Relaxed structures from a DFT study of these cases:
- the reaction N-H* + Hf(NMe2)4 → N-Hf(NMe2)3* + HNMe2 (Hf(NMe2)4 = tetrakis(dimethylamido)hafnium) on AlN(0001), with NH2 on three in four of the top Al atoms and NH3 on the rest
- tetrakis(dimethylamido)hafnium adsorbed on AlN(0001), with NH2 on three in four of the top Al atoms and NH3 on the rest

They can include metastable forms and reference structures, such as a clean host or a free molecule. Learned potentials proposed many of the starting structures, and made any amorphous part.

A slab (Al48C8H60HfN64), relaxed in r2SCAN+rVV10 with the first 57 atoms held:
181
Lattice="10.7517 0 0 -5.3759 9.3113 0 0 0 35" pbc="T T F"
H 1.787 0.009 6
H -0.886 1.552 6
H 1.786 3.095 6
H 7.163 3.113 6
H 4.49 4.656 6
H 1.787 6.216 6
H 7.163 6.199 6
H -0.885 7.759 6
H 1.787 9.303 6
N 7.169 0.002 7.022
N 4.48 1.552 7.023
N 9.854 1.552 7.022
N 1.793 3.106 7.022
N 7.169 3.103 7.022
N -0.896 4.656 7.023
N 4.478 4.656 7.022
N -3.583 6.209 7.023
N 1.793 6.206 7.022
N -0.897 7.76 7.023
N 4.48 7.759 7.023
N -3.583 9.31 7.023
Al 3.621 0.063 7.587
Al 0.896 1.552 7.617
Al 6.199 1.552 7.587
Al 3.62 3.04 7.587
Al -1.755 3.167 7.587
Al 0.823 4.656 7.587
Al 6.272 4.656 7.617
Al -1.755 6.144 7.587
Al 3.62 6.271 7.587
Al 0.896 7.76 7.617
Al 6.199 7.759 7.587
Al 3.621 9.248 7.587
N 3.584 0 9.482
N 8.96 0 9.482
N 0.896 1.552 9.482
N 6.272 1.552 9.482
N -1.792 3.104 9.482
N 3.584 3.104 9.482
N 0.896 4.656 9.482
N 6.272 4.656 9.482
N -1.792 6.208 9.482
N 3.584 6.208 9.482
N -4.48 7.759 9.482
N 0.896 7.759 9.482
Al 1.792 0 10.07
Al 7.168 0 10.07
Al -0.896 1.552 10.07
Al 4.48 1.552 10.07
Al 1.792 3.104 10.07
Al 7.168 3.104 10.07
Al -0.896 4.656 10.07
Al 4.48 4.656 10.07
Al -3.584 6.208 10.07
Al 1.792 6.208 10.07
Al -0.896 7.759 10.07
Al 4.48 7.759 10.07
N 1.79 0.006 11.948
N -0.89 1.552 11.948
N 7.165 3.109 11.947
N 7.164 6.203 11.948
N -0.89 7.757 11.948
N 1.789 9.306 11.948
N 4.479 1.553 11.956
N 1.789 3.103 11.953
N -0.894 4.657 11.957
N 4.482 4.654 11.954
N 1.792 6.21 11.954
N 4.479 7.757 11.957
Al 8.957 0.005 12.557
Al 0.898 1.554 12.583
Al 6.278 1.552 12.558
Al 3.579 3.106 12.569
Al 8.957 3.1 12.556
Al 0.902 4.658 12.571
Al 6.27 4.656 12.583
Al -1.797 6.212 12.559
Al 3.582 6.202 12.572
Al -4.474 7.761 12.557
Al 0.897 7.758 12.584
Al -1.792 9.305 12.556
N 8.957 0.008 14.433
N 6.279 1.552 14.435
N 8.956 3.1 14.432
N -1.803 6.211 14.437
N -4.472 7.766 14.436
N -1.789 9.301 14.433
N 0.9 1.555 14.464
N 3.576 3.098 14.456
N 0.898 4.664 14.459
N 6.267 4.655 14.463
N 3.589 6.203 14.462
N 0.898 7.756 14.464
Al 4.487 1.542 14.975
Al -0.905 4.655 14.976
Al 4.484 7.771 14.973
Al 1.801 0.006 15.065
Al 7.168 0.003 15.075
Al -0.897 1.554 15.069
Al 1.782 3.108 15.094
Al 7.17 3.103 15.074
Al 4.479 4.64 15.089
Al 1.798 6.216 15.098
Al 7.156 6.208 15.068
Al -0.892 7.752 15.068
N 7.113 0.008 16.938
N 1.882 0.075 16.926
N -0.87 1.509 16.931
N 4.523 1.471 16.914
N 1.658 3.143 16.94
N 7.208 3.153 16.938
N 4.535 4.512 16.934
N -0.986 4.666 16.912
N 7.058 6.244 16.931
N 1.889 6.312 16.945
N -0.883 7.664 16.928
N 4.536 7.853 16.91
H 5.369 0.941 17.2
H 3.66 0.996 17.229
H -0.073 2.074 17.232
H 6.324 3.566 17.238
H -1.868 4.197 17.192
H -0.974 5.648 17.235
H 5.377 7.343 17.23
H 1.811 8.345 17.237
H 4.575 8.853 17.186
H 1.096 0.588 17.309
H 4.574 2.425 17.28
H -0.195 4.15 17.302
H 7.066 5.312 17.333
H -2.877 6.68 17.347
H 3.687 7.43 17.292
H -0.045 8.066 17.334
H 7.91 0.452 17.381
H 9.092 1.969 17.371
H 7.2 2.239 17.377
H 1.818 4.014 17.426
H 2.588 5.755 17.416
H -1.633 8.196 17.355
H -3.561 8.481 17.38
H 2.03 2.391 17.505
H 3.707 4.263 17.457
H 5.047 5.211 17.455
H 1.065 6.333 17.533
H 4.404 6.023 19.245
H -1.893 6.642 19.227
H 0.245 0.861 19.267
H -1.962 4.919 19.611
H 2.894 6.865 19.617
H 1.865 1.441 19.671
H 4.533 3.536 19.717
H 0.073 7.98 19.949
C -1.666 5.896 20
C 3.591 6.107 19.98
C 0.852 1.317 20.06
H 9.006 2.161 20.065
N 2.919 4.842 20.18
N -0.261 5.923 20.342
N 0.295 2.584 20.476
C 3.858 3.795 20.547
H 3.329 2.876 20.831
C 0.137 7.252 20.771
H 0.895 0.601 20.896
C -1.087 2.443 20.9
Hf 1.032 4.429 20.857
H -2.303 6.126 20.87
H 4.055 6.478 20.909
H 1.174 7.26 21.126
H -1.472 3.385 21.314
H 4.482 4.085 21.406
H -0.491 7.62 21.597
H 9.556 1.68 21.685
H 2.536 6.177 22.776
N 1.272 4.495 22.886
H 0.102 2.826 23.387
C 2.053 5.535 23.52
C 0.673 3.621 23.869
H 2.852 5.114 24.15
H 1.439 6.181 24.167
H 1.436 3.143 24.502
H -0.008 4.164 24.543

A slab (Al48C8H60HfN64), relaxed in r2SCAN+rVV10 with the first 57 atoms held:
181
Lattice="10.7517 0 0 -5.3759 9.3113 0 0 0 35" pbc="T T F"
H 1.787 0.009 6
H -0.886 1.552 6
H 1.786 3.095 6
H 7.163 3.113 6
H 4.49 4.656 6
H 1.787 6.216 6
H 7.163 6.199 6
H -0.885 7.759 6
H 1.787 9.303 6
N 7.169 0.002 7.022
N 4.48 1.552 7.023
N 9.854 1.552 7.022
N 1.793 3.106 7.022
N 7.169 3.103 7.022
N -0.896 4.656 7.023
N 4.478 4.656 7.022
N -3.583 6.209 7.023
N 1.793 6.206 7.022
N -0.897 7.76 7.023
N 4.48 7.759 7.023
N -3.583 9.31 7.023
Al 3.621 0.063 7.587
Al 0.896 1.552 7.617
Al 6.199 1.552 7.587
Al 3.62 3.04 7.587
Al -1.755 3.167 7.587
Al 0.823 4.656 7.587
Al 6.272 4.656 7.617
Al -1.755 6.144 7.587
Al 3.62 6.271 7.587
Al 0.896 7.76 7.617
Al 6.199 7.759 7.587
Al 3.621 9.248 7.587
N 3.584 0 9.482
N 8.96 0 9.482
N 0.896 1.552 9.482
N 6.272 1.552 9.482
N -1.792 3.104 9.482
N 3.584 3.104 9.482
N 0.896 4.656 9.482
N 6.272 4.656 9.482
N -1.792 6.208 9.482
N 3.584 6.208 9.482
N -4.48 7.759 9.482
N 0.896 7.759 9.482
Al 1.792 0 10.07
Al 7.168 0 10.07
Al -0.896 1.552 10.07
Al 4.48 1.552 10.07
Al 1.792 3.104 10.07
Al 7.168 3.104 10.07
Al -0.896 4.656 10.07
Al 4.48 4.656 10.07
Al -3.584 6.208 10.07
Al 1.792 6.208 10.07
Al -0.896 7.759 10.07
Al 4.48 7.759 10.07
N 1.791 0.005 11.948
N -0.89 1.551 11.947
N 7.164 3.109 11.947
N 7.163 6.203 11.948
N -0.891 7.757 11.947
N 1.789 9.306 11.948
N 4.478 1.553 11.958
N 1.79 3.102 11.954
N -0.895 4.657 11.957
N 4.482 4.654 11.954
N 1.793 6.211 11.954
N 4.48 7.758 11.957
Al 8.957 0.004 12.558
Al 0.897 1.553 12.583
Al 6.278 1.552 12.556
Al 3.58 3.108 12.571
Al 8.957 3.098 12.555
Al 0.901 4.658 12.567
Al 6.27 4.657 12.584
Al -1.798 6.213 12.559
Al 3.584 6.203 12.572
Al -4.474 7.761 12.559
Al 0.895 7.758 12.582
Al -1.793 9.304 12.558
N 8.957 0.006 14.435
N 6.28 1.55 14.432
N 8.955 3.097 14.43
N -1.804 6.212 14.438
N -4.472 7.765 14.436
N -1.788 9.299 14.437
N 0.898 1.554 14.463
N 3.578 3.101 14.461
N 0.897 4.663 14.454
N 6.268 4.657 14.464
N 3.592 6.204 14.462
N 0.894 7.757 14.463
Al 4.489 1.542 14.972
Al -0.907 4.654 14.966
Al 4.487 7.771 14.981
Al 1.799 0.005 15.067
Al 7.168 0.001 15.073
Al 9.853 1.552 15.074
Al 1.78 3.107 15.09
Al 7.169 3.102 15.07
Al 4.483 4.645 15.096
Al 1.797 6.216 15.083
Al 7.156 6.21 15.075
Al -0.895 7.749 15.076
N 7.105 0.001 16.937
N 1.885 0.096 16.921
N 4.525 1.455 16.908
N 9.881 1.505 16.937
N 1.648 3.154 16.938
N 7.201 3.151 16.93
N 4.516 4.517 16.944
N -0.995 4.662 16.898
N 7.052 6.248 16.935
N 1.9 6.303 16.927
N -0.868 7.639 16.941
N 4.55 7.856 16.915
H 5.366 0.915 17.191
H 3.652 0.981 17.205
H -0.07 2.065 17.235
H 6.321 3.574 17.23
H -1.882 4.198 17.174
H -0.978 5.647 17.214
H 5.392 7.352 17.242
H 1.822 8.339 17.234
H 4.588 8.855 17.197
H 1.093 0.589 17.32
H 4.584 2.398 17.296
H -0.207 4.138 17.283
H 3.708 7.436 17.31
H -0.035 8.07 17.33
H 7.891 0.46 17.383
H 9.095 1.961 17.386
H 7.191 2.242 17.379
H 1.788 4.043 17.397
H 3.688 4.179 17.412
H 7.018 5.323 17.351
H 2.623 5.751 17.366
H -2.896 6.674 17.381
H -1.625 8.135 17.4
H -3.501 8.521 17.413
H 2.025 2.416 17.516
H 4.963 5.214 17.524
H 1.083 6.321 17.523
H 2.821 1.303 19.262
H 8.155 4.366 19.279
H 3.075 6.741 19.272
H -1.943 6.006 19.424
H 3.497 9.198 19.69
H 1.157 1.16 19.826
H -0.919 8.809 19.829
H 4.232 5.573 19.943
C -2.352 5.166 19.994
C 2.199 1.005 20.118
C 3.695 6.502 20.149
N 4.62 7.567 20.456
N -2.938 8.94 20.485
H -1.551 4.785 20.65
C 3.946 8.838 20.629
N 7.234 5.571 20.745
C -1.53 8.696 20.74
H 6.294 3.674 20.783
H 2.432 1.692 20.947
H 10.024 0.296 20.969
H 2.994 6.316 20.98
Hf -4.205 7.458 21.087
H -1.365 7.676 21.111
H 3.144 8.777 21.381
H 4.252 0.076 21.495
C 6.65 4.46 21.468
H 5.793 4.789 22.064
H 7.37 3.992 22.157
N -4.425 7.678 23.105
H 4.407 6.83 23.176
H -2.556 8.591 23.409
C 5.175 7.219 23.85
C -3.421 8.243 23.98
H 4.72 8.034 24.435
H -3.812 9.104 24.544
H 5.436 6.421 24.562
H -3.061 7.51 24.719

A slab (Al48C8H60HfN64), relaxed in r2SCAN+rVV10 with the first 57 atoms held:
181
Lattice="10.7517 0 0 -5.3759 9.3113 0 0 0 35" pbc="T T F"
H 1.787 0.009 6
H -0.886 1.552 6
H 1.786 3.095 6
H 7.163 3.113 6
H 4.49 4.656 6
H 1.787 6.216 6
H 7.163 6.199 6
H -0.885 7.759 6
H 1.787 9.303 6
N 7.169 0.002 7.022
N 4.48 1.552 7.023
N 9.854 1.552 7.022
N 1.793 3.106 7.022
N 7.169 3.103 7.022
N -0.896 4.656 7.023
N 4.478 4.656 7.022
N -3.583 6.209 7.023
N 1.793 6.206 7.022
N -0.897 7.76 7.023
N 4.48 7.759 7.023
N -3.583 9.31 7.023
Al 3.621 0.063 7.587
Al 0.896 1.552 7.617
Al 6.199 1.552 7.587
Al 3.62 3.04 7.587
Al -1.755 3.167 7.587
Al 0.823 4.656 7.587
Al 6.272 4.656 7.617
Al -1.755 6.144 7.587
Al 3.62 6.271 7.587
Al 0.896 7.76 7.617
Al 6.199 7.759 7.587
Al 3.621 9.248 7.587
N 3.584 0 9.482
N 8.96 0 9.482
N 0.896 1.552 9.482
N 6.272 1.552 9.482
N -1.792 3.104 9.482
N 3.584 3.104 9.482
N 0.896 4.656 9.482
N 6.272 4.656 9.482
N -1.792 6.208 9.482
N 3.584 6.208 9.482
N -4.48 7.759 9.482
N 0.896 7.759 9.482
Al 1.792 0 10.07
Al 7.168 0 10.07
Al -0.896 1.552 10.07
Al 4.48 1.552 10.07
Al 1.792 3.104 10.07
Al 7.168 3.104 10.07
Al -0.896 4.656 10.07
Al 4.48 4.656 10.07
Al -3.584 6.208 10.07
Al 1.792 6.208 10.07
Al -0.896 7.759 10.07
Al 4.48 7.759 10.07
N 1.79 0.007 11.946
N 7.162 6.203 11.945
N -0.89 7.756 11.947
N 1.788 9.31 11.95
N -0.891 1.549 11.951
N 4.48 1.554 11.957
N 1.787 3.103 11.952
N 7.168 3.109 11.952
N -0.894 4.655 11.958
N 4.484 4.651 11.951
N 1.794 6.212 11.95
N 4.48 7.759 11.959
Al 8.954 0.004 12.565
Al 0.896 1.553 12.584
Al 6.278 1.555 12.565
Al 3.576 3.107 12.568
Al 8.961 3.097 12.565
Al 0.903 4.661 12.567
Al 6.271 4.656 12.583
Al -1.8 6.211 12.555
Al 3.585 6.198 12.564
Al -4.471 7.762 12.555
Al 0.898 7.76 12.581
Al -1.793 9.305 12.552
N 6.275 1.562 14.448
N -1.782 3.094 14.447
N -1.808 6.21 14.431
N 3.596 6.191 14.446
N -4.465 7.767 14.432
N -1.79 9.3 14.426
N 3.573 9.308 14.449
N 0.898 1.553 14.464
N 3.565 3.099 14.453
N 0.902 4.675 14.453
N 6.271 4.658 14.463
N 0.899 7.761 14.459
Al 4.475 1.544 14.968
Al -0.901 4.662 14.969
Al 4.49 7.755 14.958
Al 1.805 0.004 15.07
Al 7.156 0.005 15.088
Al 9.859 1.538 15.085
Al 1.769 3.111 15.088
Al 7.178 3.112 15.08
Al 4.486 4.633 15.085
Al 1.81 6.227 15.084
Al 7.159 6.213 15.08
Al -0.898 7.749 15.056
N 1.883 0.115 16.931
N 7.011 0.056 16.936
N 9.897 1.386 16.93
N 4.427 1.468 16.899
N 1.581 3.164 16.934
N 7.31 3.21 16.915
N 4.536 4.448 16.926
N -0.927 4.745 16.9
N 7.038 6.212 16.95
N 1.966 6.361 16.927
N -0.81 7.621 16.902
N 4.58 7.748 16.879
H 1.009 0.537 17.244
H 5.212 0.883 17.211
H 3.52 1.03 17.172
H -1.828 4.366 17.219
H 7.085 5.237 17.247
H -0.837 5.753 17.157
H 5.404 7.189 17.181
H -0.007 8.165 17.215
H 4.693 8.722 17.186
H 4.529 2.419 17.264
H -0.152 4.179 17.259
H 3.709 7.363 17.253
H 7.185 0.922 17.425
H 9.067 1.104 17.43
H 7.992 2.646 17.398
H 1.807 4.027 17.408
H 3.689 4.181 17.408
H 2.621 5.741 17.382
H -3.442 8.547 17.431
H -0.338 2.078 17.458
H 1.892 2.383 17.497
H 6.485 3.339 17.484
H 5.066 5.085 17.508
H 1.14 6.464 17.502
H -2.955 6.654 17.456
H -1.58 7.942 17.474
H 1.985 8.578 17.466
H 3.842 8.804 19.29
H 5.821 2.466 19.37
H -0.189 7.291 19.428
H -5.21 9.233 19.491
H 8.222 2.866 19.621
H -0.771 5.645 19.637
H 4.676 3.757 19.736
H 3.153 6.427 19.722
H -1.83 9.191 19.662
C -0.838 6.655 20.046
N -2.206 7.131 20.035
C 4.714 8.69 19.951
C 5.596 3.279 20.079
N 6.685 4.227 20.154
N 5.045 7.299 20.154
C 7.927 3.538 20.444
C -2.261 8.529 20.429
Hf 6.75 6.25 20.502
C 3.875 6.534 20.548
H -1.999 4.243 20.582
H -3.299 8.859 20.575
H 4.156 5.525 20.878
H 4.456 9.188 20.9
H 5.397 2.801 21.051
H -0.415 6.647 21.064
H 7.861 2.928 21.359
H 3.345 7.003 21.391
H -1.731 8.712 21.377
N 6.776 6.408 22.537
H -2.22 5.247 22.645
H 5.12 7.662 22.819
C -2.933 5.756 23.3
C 5.876 7.134 23.402
H -2.36 6.477 23.904
H 7.415 5.001 23.993
H -4.339 7.88 24.009
H 5.354 6.467 24.107

A slab (Al48C8H60HfN64), relaxed in r2SCAN+rVV10 with the first 57 atoms held:
181
Lattice="10.7517 0 0 -5.3759 9.3113 0 0 0 35" pbc="T T F"
H 1.787 0.009 6
H -0.886 1.552 6
H 1.786 3.095 6
H 7.163 3.113 6
H 4.49 4.656 6
H 1.787 6.216 6
H 7.163 6.199 6
H -0.885 7.759 6
H 1.787 9.303 6
N 7.169 0.002 7.022
N 4.48 1.552 7.023
N 9.854 1.552 7.022
N 1.793 3.106 7.022
N 7.169 3.103 7.022
N -0.896 4.656 7.023
N 4.478 4.656 7.022
N -3.583 6.209 7.023
N 1.793 6.206 7.022
N -0.897 7.76 7.023
N 4.48 7.759 7.023
N -3.583 9.31 7.023
Al 3.621 0.063 7.587
Al 0.896 1.552 7.617
Al 6.199 1.552 7.587
Al 3.62 3.04 7.587
Al -1.755 3.167 7.587
Al 0.823 4.656 7.587
Al 6.272 4.656 7.617
Al -1.755 6.144 7.587
Al 3.62 6.271 7.587
Al 0.896 7.76 7.617
Al 6.199 7.759 7.587
Al 3.621 9.248 7.587
N 3.584 0 9.482
N 8.96 0 9.482
N 0.896 1.552 9.482
N 6.272 1.552 9.482
N -1.792 3.104 9.482
N 3.584 3.104 9.482
N 0.896 4.656 9.482
N 6.272 4.656 9.482
N -1.792 6.208 9.482
N 3.584 6.208 9.482
N -4.48 7.759 9.482
N 0.896 7.759 9.482
Al 1.792 0 10.07
Al 7.168 0 10.07
Al -0.896 1.552 10.07
Al 4.48 1.552 10.07
Al 1.792 3.104 10.07
Al 7.168 3.104 10.07
Al -0.896 4.656 10.07
Al 4.48 4.656 10.07
Al -3.584 6.208 10.07
Al 1.792 6.208 10.07
Al -0.896 7.759 10.07
Al 4.48 7.759 10.07
N 1.79 0.008 11.945
N 7.162 6.202 11.945
N -0.89 7.757 11.946
N 7.164 -0.001 11.951
N -0.892 1.55 11.952
N 4.481 1.554 11.958
N 1.787 3.103 11.951
N 7.169 3.109 11.952
N -0.895 4.654 11.957
N 4.484 4.652 11.951
N 1.794 6.213 11.95
N 4.478 7.759 11.958
Al 8.954 0.004 12.565
Al 0.896 1.554 12.584
Al 6.278 1.556 12.567
Al 3.576 3.108 12.567
Al 8.96 3.097 12.569
Al 0.902 4.662 12.566
Al 6.271 4.654 12.583
Al -1.798 6.21 12.553
Al 3.585 6.198 12.566
Al -4.472 7.762 12.552
Al 0.898 7.76 12.58
Al -1.794 9.305 12.551
N -1.805 6.209 14.427
N -4.468 7.767 14.426
N -1.792 9.3 14.426
N 3.573 9.309 14.449
N 0.897 1.555 14.463
N 6.275 1.564 14.453
N -1.783 3.096 14.455
N 3.565 3.1 14.451
N 0.901 4.677 14.451
N 6.27 4.654 14.463
N 3.596 6.192 14.451
N 0.898 7.761 14.459
Al 4.473 1.545 14.967
Al -0.898 4.665 14.975
Al 4.491 7.758 14.96
Al 1.8 0.004 15.065
Al 7.156 0.006 15.088
Al 9.859 1.537 15.09
Al 1.769 3.117 15.087
Al 7.178 3.114 15.093
Al 4.485 4.632 15.087
Al 1.806 6.226 15.085
Al 7.159 6.213 15.065
Al -0.898 7.75 15.053
N 7.01 0.046 16.932
N 1.867 0.088 16.929
N 9.883 1.372 16.935
N 4.427 1.462 16.898
N 1.586 3.133 16.925
N 7.299 3.216 16.938
N 4.531 4.438 16.929
N -0.932 4.752 16.909
N 7.039 6.227 16.928
N 1.951 6.355 16.931
N -0.861 7.639 16.911
N 4.57 7.738 16.886
H 1.002 0.531 17.24
H 5.215 0.876 17.204
H 3.525 1.026 17.18
H -1.826 4.356 17.225
H 7.067 5.258 17.243
H -0.871 5.759 17.176
H 5.404 7.179 17.167
H 3.694 7.331 17.231
H -0.021 8.121 17.227
H 4.669 8.707 17.214
H 4.528 2.412 17.267
H -0.15 4.206 17.28
H 7.171 0.904 17.437
H 9.042 1.085 17.413
H 1.835 2.301 17.442
H 7.956 2.628 17.427
H 3.681 4.17 17.406
H 2.561 5.674 17.363
H -2.925 6.658 17.397
H -1.614 8.13 17.38
H -3.52 8.501 17.399
H -0.38 2.079 17.469
H 6.442 3.311 17.469
H 1.79 3.937 17.502
H 5.04 5.091 17.51
H 1.131 6.459 17.516
H 1.969 8.565 17.466
H 3.176 2.632 19.23
H 3.236 6.741 19.275
H 0.117 8.692 19.341
H 0.697 2.476 19.429
H -1.418 6.709 19.364
H 4.935 6.527 19.728
H 4.147 8.106 19.927
C 3.994 7.018 20.025
C 3.19 3.161 20.194
H 4.034 3.857 20.184
C 0.452 8.394 20.345
C 0.821 2.95 20.414
N 1.947 3.862 20.442
C -1.062 6.538 20.389
H 1.496 8.7 20.454
H -0.114 3.472 20.646
H -1.168 5.469 20.603
N 0.312 6.968 20.561
H 3.39 2.398 20.965
H -1.74 7.076 21.071
H -0.144 8.971 21.07
H 0.936 2.14 21.153
Hf 1.756 5.723 21.294
N 3.559 6.638 21.352
H 5.48 6.498 22.217
C 4.509 6.988 22.379
H 4.695 8.072 22.406
N 1.197 5.348 23.207
H 2.334 3.583 23.303
H 4.133 6.684 23.357
H -0.073 7.001 23.44
C 1.66 4.177 23.925
C 0.282 6.137 24.006
H 0.824 3.528 24.227
H -0.595 5.55 24.315
H 2.204 4.452 24.841
H 0.763 6.507 24.924

A slab (Al48C8H60HfN64), relaxed in r2SCAN+rVV10 with the first 57 atoms held:
181
Lattice="10.7517 0 0 -5.3759 9.3113 0 0 0 35" pbc="T T F"
H 1.787 0.009 6
H -0.886 1.552 6
H 1.786 3.095 6
H 7.163 3.113 6
H 4.49 4.656 6
H 1.787 6.216 6
H 7.163 6.199 6
H -0.885 7.759 6
H 1.787 9.303 6
N 7.169 0.002 7.022
N 4.48 1.552 7.023
N 9.854 1.552 7.022
N 1.793 3.106 7.022
N 7.169 3.103 7.022
N -0.896 4.656 7.023
N 4.478 4.656 7.022
N -3.583 6.209 7.023
N 1.793 6.206 7.022
N -0.897 7.76 7.023
N 4.48 7.759 7.023
N -3.583 9.31 7.023
Al 3.621 0.063 7.587
Al 0.896 1.552 7.617
Al 6.199 1.552 7.587
Al 3.62 3.04 7.587
Al -1.755 3.167 7.587
Al 0.823 4.656 7.587
Al 6.272 4.656 7.617
Al -1.755 6.144 7.587
Al 3.62 6.271 7.587
Al 0.896 7.76 7.617
Al 6.199 7.759 7.587
Al 3.621 9.248 7.587
N 3.584 0 9.482
N 8.96 0 9.482
N 0.896 1.552 9.482
N 6.272 1.552 9.482
N -1.792 3.104 9.482
N 3.584 3.104 9.482
N 0.896 4.656 9.482
N 6.272 4.656 9.482
N -1.792 6.208 9.482
N 3.584 6.208 9.482
N -4.48 7.759 9.482
N 0.896 7.759 9.482
Al 1.792 0 10.07
Al 7.168 0 10.07
Al -0.896 1.552 10.07
Al 4.48 1.552 10.07
Al 1.792 3.104 10.07
Al 7.168 3.104 10.07
Al -0.896 4.656 10.07
Al 4.48 4.656 10.07
Al -3.584 6.208 10.07
Al 1.792 6.208 10.07
Al -0.896 7.759 10.07
Al 4.48 7.759 10.07
N 1.792 0.008 11.945
N 7.163 6.203 11.946
N -0.889 7.757 11.946
N -0.892 1.549 11.951
N 4.48 1.554 11.958
N 1.786 3.103 11.952
N 7.169 3.108 11.951
N -0.894 4.654 11.958
N 4.483 4.651 11.951
N 1.793 6.213 11.952
N 4.478 7.759 11.957
N 1.787 9.31 11.951
Al 8.953 0.004 12.564
Al 0.895 1.554 12.583
Al 6.277 1.556 12.566
Al 3.575 3.106 12.567
Al 8.96 3.097 12.567
Al 0.902 4.661 12.568
Al 6.271 4.654 12.581
Al -1.796 6.212 12.553
Al 3.584 6.199 12.565
Al -4.473 7.764 12.55
Al 0.898 7.76 12.585
Al -1.792 9.304 12.555
N 6.274 1.566 14.45
N -1.803 6.211 14.428
N 3.595 6.193 14.45
N -4.469 7.77 14.424
N -1.788 9.299 14.431
N 3.571 9.307 14.446
N 0.895 1.553 14.463
N -1.784 3.095 14.451
N 3.564 3.098 14.453
N 0.901 4.674 14.454
N 6.27 4.654 14.459
N 0.898 7.76 14.465
Al 4.476 1.545 14.973
Al -0.901 4.663 14.973
Al 4.489 7.759 14.961
Al 1.802 0.005 15.067
Al 7.155 0.011 15.089
Al 9.854 1.534 15.086
Al 1.768 3.11 15.086
Al 7.178 3.113 15.092
Al 4.485 4.633 15.08
Al 1.809 6.224 15.087
Al 7.159 6.214 15.053
Al -0.897 7.748 15.068
N 7.01 0.03 16.93
N 1.881 0.097 16.93
N 9.9 1.381 16.927
N 4.439 1.466 16.907
N 1.586 3.158 16.931
N 7.297 3.219 16.937
N 4.533 4.452 16.922
N -0.946 4.738 16.905
N 7.039 6.229 16.913
N 1.945 6.35 16.933
N -0.856 7.631 16.93
N 4.59 7.746 16.888
H 1.026 0.553 17.246
H 5.237 0.888 17.208
H 3.541 1.02 17.188
H -1.844 4.336 17.212
H 7.065 5.257 17.221
H -0.883 5.739 17.186
H 5.43 7.191 17.161
H -0.029 8.136 17.246
H 4.69 8.72 17.203
H 4.532 2.415 17.279
H -0.167 4.185 17.273
H 3.726 7.346 17.261
H -0.301 2.068 17.426
H 7.925 2.603 17.432
H 1.791 4.024 17.407
H 3.683 4.193 17.4
H 2.601 5.742 17.403
H -2.923 6.654 17.385
H -1.619 8.1 17.405
H -3.514 8.512 17.402
H 1.945 8.499 17.4
H 7.224 0.834 17.5
H 9.088 1.122 17.467
H 1.906 2.384 17.499
H 6.435 3.316 17.459
H 5.043 5.117 17.489
H 1.121 6.456 17.511
H 3.127 8.292 19.162
H -0.941 2.901 19.375
H 5.501 4 19.419
H 7.565 5.426 19.397
H 0.741 8.856 19.545
H 0.609 2.114 19.703
H 0.395 3.848 20.039
H 4.38 9.183 20.044
C -0.101 2.864 20.086
C 3.382 8.744 20.131
C 7.725 5.136 20.445
N 7.783 0.427 20.524
C 5.737 3.8 20.475
C 1.072 9.174 20.546
H -1.951 5.142 20.639
H 5.314 2.82 20.724
N 7.16 3.833 20.734
H 5.719 0.59 20.916
H 3.439 7.915 20.856
H 5.198 4.549 21.077
H 7.27 5.92 21.07
H 1.015 8.293 21.206
Hf 8.18 2.22 21.443
N -0.575 2.551 21.417
H 1.247 1.773 22.148
C 0.482 2.524 22.397
H 0.994 3.495 22.469
H 8.35 0.019 23.382
N 7.58 1.976 23.366
H 0.078 2.282 23.381
H 6.672 3.839 23.669
C 7.812 0.712 24.037
C 6.85 2.903 24.202
H 6.87 0.226 24.332
H 5.876 2.493 24.508
H 8.412 0.842 24.95
H 7.404 3.138 25.123
